Relaxed structures: P42/mnm ZnF2(101) on I-42d CaGeN2(101)

2 cells of ZnF2(101) on 2 of CaGeN2(101), with [10-1] along [010]; the film is strained by −3.5% and −4.8% in the plane and +4.8% along its normal. The learned potential PET-MAD placed the film on the substrate, for up to three pairs of terminations. DFT then relaxed up to 6 Å on each side of the interface, with the rest of the substrate held and the rest of the film rigid, and the same atoms of each slab alone.

The interface (20 Ca, 56 F, 20 Ge, 40 N and 28 Zn atoms), relaxed in r2SCAN+rVV10:
164
Lattice="2.8293 4.6408 0 -7.6122 4.6408 0 0 0 56" pbc="T T F"
N -3.811 7.662 7.569
Ca -1.701 7.029 7.721
Ca -5.708 6.604 8.067
N 0.769 4.032 9.029
N -4.566 4.296 9.018
Ge -3.563 8.45 9.18
Ge -0.967 3.921 9.432
N -1.904 5.426 9.621
N -7.094 5.37 9.881
N -1.768 2.534 10.226
Ge -3.708 5.375 10.217
Ge 1.545 5.361 10.166
N -4.043 7.179 10.503
Ca -1.131 7.015 11.175
Ca 1.332 2.42 11.309
N 0.833 4.768 11.807
N -4.175 4.627 11.864
Ca -6.458 3.982 12.358
Ca -1.382 3.974 12.42
N 0.273 1.425 13.247
N -2.119 6.066 13.247
Ge -1.516 0.924 13.444
Ge -3.907 5.565 13.444
N -2.338 2.513 13.983
N -4.729 7.153 13.983
Ge -4.126 2.516 14.521
Ge 1.095 2.516 14.521
N -4.5 4.335 14.719
N 0.721 4.335 14.719
Ca -6.737 4.107 15.599
Ca -1.516 4.107 15.599
N 0.502 1.789 16.137
N -1.89 6.43 16.137
Ca -1.735 1.058 16.676
Ca -4.126 5.698 16.676
N -2.557 3.15 17.555
N -4.948 7.791 17.555
Ge -4.345 2.649 17.753
Ge 0.876 2.649 17.753
N -5.167 4.237 18.291
N 0.054 4.237 18.291
Ge -6.956 4.24 18.83
Ge -1.735 4.24 18.83
N 0.283 1.419 19.027
N -2.109 6.06 19.027
Ca -1.954 1.191 19.907
Ca -4.345 5.832 19.907
N -2.328 3.514 20.445
N -4.719 8.155 20.445
Ca -4.564 2.782 20.984
Ca 0.657 2.783 20.984
N -5.386 4.875 21.864
N -0.165 4.875 21.864
Ge -7.174 4.374 22.061
Ge -1.954 4.374 22.061
N -0.384 1.322 22.6
N -2.776 5.962 22.6
Ge -2.173 1.325 23.138
Ge -4.564 5.965 23.138
N -2.546 3.144 23.336
N -4.938 7.785 23.336
Ca -4.786 2.928 24.233
Ca 0.503 2.908 24.155
N -5.258 5.237 24.701
N 0.139 5.2 24.767
Ca -2.249 4.543 25.309
Ca -4.577 9.074 25.341
N -3.163 6.643 26.066
Ge -4.892 6.033 26.35
Ge 0.27 5.944 26.499
N -3.347 2.941 26.745
N 1.779 2.982 26.694
N -0.734 1.426 26.874
Ge 0.063 2.988 27.196
N -0.697 4.587 27.389
Ge -2.264 7.607 27.403
N -5.394 4.798 27.595
Ca -2.857 4.75 28.547
Ca -4.635 8.843 28.569
N -3.111 7.026 28.926
F 0.171 1.008 30.387
F 1.848 3.182 30.378
F -3.35 3.445 30.372
F -1.349 5.268 30.428
Zn -2.35 7.162 30.647
Zn -5.64 6.024 31.222
Zn -1.838 3.791 31.514
Zn 1.57 4.797 31.466
F -5.716 4.128 31.905
F -3.821 6.123 31.912
F -1.849 1.857 32.12
F -0.002 3.833 32.209
F -6.327 6.311 33.114
F -1.593 6.638 33.071
F 2.271 4.243 33.23
F -2.533 4.022 33.316
Zn -6.355 4.47 33.907
Zn -3.138 5.767 33.901
Zn -2.727 2.152 33.999
Zn 0.655 3.298 34.047
F -0.919 2.353 34.808
F -4.673 4.784 34.786
F 0.034 4.988 34.822
F -3.736 7.361 34.811
F -3.392 2.596 35.873
F 1.355 2.889 35.875
F -7.198 4.916 35.873
F -2.451 5.209 35.875
Zn -0.204 1.936 36.706
Zn -4.01 4.256 36.706
Zn -0.691 5.418 36.703
Zn -4.497 7.738 36.703
F -0.821 3.599 37.534
F 1.066 5.628 37.538
F -4.627 5.919 37.534
F -2.74 7.948 37.538
F 0.48 1.454 38.603
F -3.326 3.775 38.603
F -1.437 5.803 38.6
F -5.243 8.123 38.6
Zn -1.565 3.983 39.431
Zn 1.751 5.142 39.433
Zn -5.372 6.304 39.431
Zn -2.055 7.463 39.433
F -1.695 2.165 40.262
F 0.192 4.193 40.265
F -5.501 4.485 40.262
F -3.614 6.514 40.265
F -2.311 4.368 41.328
F 2.435 4.661 41.33
F -6.117 6.689 41.328
F -1.371 6.981 41.33
Zn -2.44 2.549 42.158
Zn 0.876 3.708 42.161
Zn -6.246 4.869 42.158
Zn -2.93 6.028 42.161
F -0.683 2.759 42.993
F -4.489 5.08 42.993
F 0.259 5.371 42.989
F -3.547 7.692 42.989
F -3.148 2.959 44.059
F 1.567 3.27 44.059
F -6.955 5.279 44.059
F -2.239 5.591 44.059
Zn 0.049 2.291 44.896
Zn -3.757 4.611 44.896
Zn -0.491 5.803 44.894
Zn -4.297 8.124 44.894
F -1.518 1.293 45.639
F -5.324 3.614 45.639
F -0.66 3.953 45.64
F -4.466 6.273 45.64
F 0.681 1.853 46.839
F -3.125 4.174 46.839
F -1.171 6.164 46.838
F -4.977 8.484 46.838
Zn -0.982 0.911 47.559
Zn -4.788 3.231 47.559
Zn -1.243 4.253 47.559
Zn -5.049 6.574 47.559
F -1.552 2.556 48.388
F 0.478 4.504 48.392
F -5.358 4.876 48.388
F -3.328 6.824 48.392

The strained slab of P42/mnm ZnF2(101) alone (56 F and 28 Zn atoms), relaxed in r2SCAN+rVV10:
84
Lattice="2.8293 4.6408 0 -7.6122 4.6408 0 0 0 32" pbc="T T F"
F 0.16 1.14 7.045
F -3.646 3.46 7.044
F -1.617 5.404 7.04
F -5.424 7.724 7.04
Zn -1.922 3.708 7.873
Zn 1.622 4.728 7.874
Zn -5.728 6.028 7.874
Zn -2.184 7.049 7.874
F -1.998 1.798 8.594
F -0.042 3.786 8.596
F -5.804 4.118 8.593
F -3.848 6.107 8.596
F -2.506 4.01 9.794
F 2.157 4.345 9.793
F -6.312 6.33 9.794
F -1.649 6.666 9.793
Zn -2.675 2.158 10.537
Zn 0.59 3.35 10.54
Zn -6.481 4.479 10.537
Zn -3.217 5.67 10.54
F -0.928 2.371 11.375
F -4.734 4.691 11.375
F -0.022 5.002 11.373
F -3.828 7.322 11.372
F -3.429 2.591 12.441
F 1.318 2.884 12.444
F -7.235 4.912 12.441
F -2.488 5.204 12.444
Zn -0.241 1.931 13.274
Zn -4.047 4.252 13.274
Zn -0.728 5.413 13.272
Zn -4.534 7.733 13.272
F -0.858 3.594 14.103
F 1.029 5.623 14.106
F -4.664 5.915 14.103
F -2.777 7.943 14.106
F 0.443 1.45 15.171
F -3.363 3.77 15.171
F -1.474 5.798 15.169
F -5.28 8.118 15.169
Zn -1.603 3.978 15.999
Zn 1.714 5.138 16.002
Zn -5.409 6.299 15.999
Zn -2.092 7.458 16.002
F -1.732 2.16 16.83
F 0.155 4.189 16.834
F -5.538 4.48 16.83
F -3.651 6.509 16.834
F -2.348 4.364 17.896
F 2.398 4.656 17.898
F -6.154 6.684 17.896
F -1.408 6.976 17.898
Zn -2.477 2.544 18.727
Zn 0.839 3.703 18.729
Zn -6.283 4.865 18.727
Zn -2.967 6.024 18.729
F -0.72 2.754 19.561
F -4.526 5.075 19.561
F 0.222 5.366 19.558
F -3.584 7.687 19.558
F -3.186 2.954 20.628
F 1.53 3.265 20.628
F -6.992 5.275 20.628
F -2.277 5.586 20.628
Zn 0.012 2.286 21.464
Zn -3.795 4.607 21.464
Zn -0.528 5.799 21.462
Zn -4.334 8.119 21.462
F -1.555 1.288 22.207
F -5.361 3.609 22.207
F -0.697 3.948 22.208
F -4.503 6.269 22.208
F 0.644 1.849 23.407
F -3.162 4.169 23.407
F -1.208 6.159 23.407
F -5.014 8.479 23.407
Zn -1.019 0.906 24.128
Zn -4.825 3.227 24.128
Zn -1.28 4.249 24.128
Zn -5.086 6.569 24.128
F -1.589 2.551 24.957
F 0.441 4.499 24.96
F -5.395 4.872 24.957
F -3.365 6.819 24.96

The interface (20 Ca, 56 F, 20 Ge, 40 N and 28 Zn atoms), relaxed in r2SCAN+rVV10:
164
Lattice="2.8293 4.6408 0 -7.6122 4.6408 0 0 0 56" pbc="T T F"
Ca -2.931 5.706 7.37
N -3.939 7.614 7.439
Ca -5.97 6.764 7.959
N -4.592 4.623 8.725
N 0.731 4.057 8.98
Ge -3.473 8.477 8.953
Ge -0.987 3.895 9.417
N -1.95 5.381 9.558
N -7.101 5.384 9.707
Ge 1.564 5.356 10.103
Ge -3.76 5.457 10.148
N -1.736 2.525 10.276
N -3.878 7.282 10.41
Ca -1.195 7.051 11.003
Ca 1.387 2.386 11.214
N -4.269 4.69 11.746
N 0.894 4.707 11.741
Ca -6.487 3.998 12.281
Ca -1.325 3.96 12.365
N 0.273 1.425 13.157
N -2.119 6.066 13.157
Ge -1.516 0.924 13.354
Ge -3.907 5.565 13.354
N -2.338 2.513 13.893
N -4.729 7.153 13.893
Ge -4.126 2.516 14.431
Ge 1.095 2.516 14.431
N -4.5 4.335 14.629
N 0.721 4.335 14.629
Ca -6.737 4.107 15.508
Ca -1.516 4.107 15.508
N 0.502 1.789 16.047
N -1.89 6.43 16.047
Ca -1.735 1.058 16.585
Ca -4.126 5.698 16.585
N -2.557 3.15 17.465
N -4.948 7.791 17.465
Ge -4.345 2.649 17.662
Ge 0.876 2.649 17.662
N -5.167 4.237 18.201
N 0.054 4.237 18.201
Ge -6.956 4.24 18.739
Ge -1.735 4.24 18.739
N 0.283 1.419 18.937
N -2.109 6.06 18.937
Ca -1.954 1.191 19.817
Ca -4.345 5.832 19.817
N -2.328 3.514 20.355
N -4.719 8.155 20.355
Ca -4.564 2.782 20.894
Ca 0.657 2.783 20.894
N -5.386 4.875 21.773
N -0.165 4.875 21.773
Ge -7.174 4.374 21.971
Ge -1.954 4.374 21.971
N -0.384 1.322 22.509
N -2.776 5.962 22.509
Ge -2.173 1.325 23.048
Ge -4.564 5.965 23.048
N -2.546 3.144 23.245
N -4.938 7.785 23.245
Ca 0.442 2.889 24.041
Ca -4.773 2.941 24.103
N 0.057 5.207 24.649
N -5.159 5.228 24.659
Ca -2.213 4.569 25.188
Ca -4.477 9.044 25.419
N -3.071 6.782 26.016
N -0.655 1.824 26.15
Ge -4.757 6.052 26.26
Ge 0.356 6.056 26.29
N -3.246 3.016 26.691
N -5.663 7.616 26.823
Ge 0.193 3.137 27.008
Ge -4.98 3.061 27.374
N -0.47 4.749 27.388
N -5.091 4.9 27.661
Ca -2.571 4.569 28.436
N -2.672 6.853 28.922
Ca -5.043 6.821 29.101
F 0.403 2.987 30.03
F -4.681 8.815 30.314
Zn -1.723 6.698 30.479
F -2.495 1.733 30.556
F -1.841 4.558 30.665
Zn 1.138 4.617 30.876
F -4.904 5.746 31.008
Zn -1.142 2.929 31.454
Zn -6.164 4.528 31.702
F -4.756 3.183 32.124
F -0.52 1.151 32.202
F 0.359 3.823 32.485
F -4.564 8.132 33.148
F -2.102 3.068 33.254
F -1.367 5.75 33.414
F -5.853 5.527 33.481
Zn -3.896 2.906 34.056
Zn -0.105 0.63 34.16
Zn -0.665 4.151 34.198
Zn -4.338 6.486 34.182
F -3.703 4.76 34.876
F -0.004 2.462 35
F 1.001 5.028 34.994
F -2.799 7.408 35.025
F -3.171 2.571 36.045
F -1.279 4.604 36.043
F -6.977 4.891 36.045
F -5.085 6.924 36.043
Zn 0.768 2.072 36.876
Zn -3.038 4.393 36.876
Zn 0.279 5.551 36.873
Zn -3.527 7.872 36.873
F -0.993 1.859 37.704
F 0.897 3.893 37.708
F -4.799 4.179 37.704
F -2.909 6.213 37.708
F -2.296 4.005 38.773
F -0.405 6.038 38.77
F -6.103 6.325 38.773
F -4.211 8.358 38.77
Zn -1.676 2.345 39.601
Zn 1.642 3.507 39.603
Zn -5.482 4.665 39.601
Zn -2.164 5.827 39.603
F -1.058 0.686 40.435
F -4.864 3.007 40.435
F -0.119 3.293 40.432
F -3.925 5.614 40.432
F -2.36 2.831 41.498
F -6.166 5.152 41.498
F -1.422 5.439 41.5
F -5.228 7.76 41.5
Zn -0.313 0.3 42.331
Zn -4.119 2.621 42.331
Zn -0.801 3.779 42.328
Zn -4.607 6.099 42.328
F -0.183 2.121 43.163
F -3.989 4.441 43.163
F 0.756 4.728 43.159
F -3.05 7.048 43.159
F -3.413 2.208 44.23
F -1.491 4.221 44.23
F -7.219 4.528 44.23
F -5.297 6.542 44.23
Zn 0.568 1.685 45.066
Zn -3.238 4.005 45.066
Zn 0.028 5.197 45.064
Zn -3.778 7.517 45.064
F -1.234 1.554 45.81
F 0.737 3.535 45.809
F -5.04 3.874 45.81
F -3.069 5.855 45.809
F -2.559 3.644 47.009
F -0.604 5.636 47.008
F -6.365 5.964 47.009
F -4.41 7.956 47.008
Zn -1.768 1.934 47.729
Zn 1.322 3.233 47.729
Zn -5.574 4.255 47.729
Zn -2.484 5.554 47.729
F -0.401 2.987 48.558
F 1.627 4.93 48.562
F -4.207 5.307 48.558
F -2.179 7.251 48.562
